Relaxed point defects in AgZnAl (Pnma)

Each is one defect in a periodic cell, named by the atoms that it adds and removes. Nearby atoms may have rearranged, and its site needn't be the most stable one. Unless it was free, the lattice is the bulk crystal's, which may come from another functional.

One interstitial H atom (Ag8Al8HZn8), relaxed in r2SCAN with the lattice free:
25
Lattice="9.5175 -0.0335 0.0024 -14.2587 -4.8499 0.0026 4.7566 -0.0065 -8.2306" pbc="T T T"
Ag 1.548 -3.662 -8.205
Al -5.593 -3.658 -6.923
Al -0.847 -3.679 -6.89
Zn 0.783 -1.202 -6.839
Zn 5.545 -1.233 -6.828
Zn 3.156 -1.204 -5.57
Al -3.221 -3.662 -5.502
Al 1.535 -3.676 -5.494
Zn 7.933 -1.194 -5.542
Ag -5.571 -3.509 -4.255
Ag -0.89 -3.652 -4.184
Ag 0.829 -1.217 -4.119
Ag 5.623 -1.207 -4.11
Al -1.554 -1.334 -2.775
Al 3.2 -1.107 -2.795
Zn -3.216 -3.69 -2.718
Zn -8.122 -3.568 -2.735
H -6.409 -4.224 -2.642
Zn -0.845 -3.699 -1.401
Al 0.816 -1.204 -1.366
Al 5.59 -1.199 -1.37
Zn -5.485 -3.546 -1.318
Ag -7.998 -3.609 -0.012
Ag 3.212 -1.254 -0.04
Ag -1.542 -1.216 -0.045
